Relaxed surfaces of BaAg (P63/mmc)

Miller indices refer to the conventional cell with roughly a = 5.0 Å, c = 15.4 Å. A slab's termination, or an adsorbate's site, needn't be the most stable one. Unless it was free, the lattice is the bulk crystal's, which may come from another functional.

A (0001) slab (4 Ag and 4 Ba atoms), relaxed in r2SCAN+rVV10:
8
Lattice="4.8082 0 0 -2.4041 4.164 0 0 0 28.153" pbc="T T F"
Ba 0 2.776 7.929
Ag 0 0 9.938
Ag 2.404 1.388 9.945
Ba 0 2.776 12.076
Ba 2.404 1.388 16.077
Ag 0 0 18.215
Ag 0 2.776 18.208
Ba 2.404 1.388 20.224
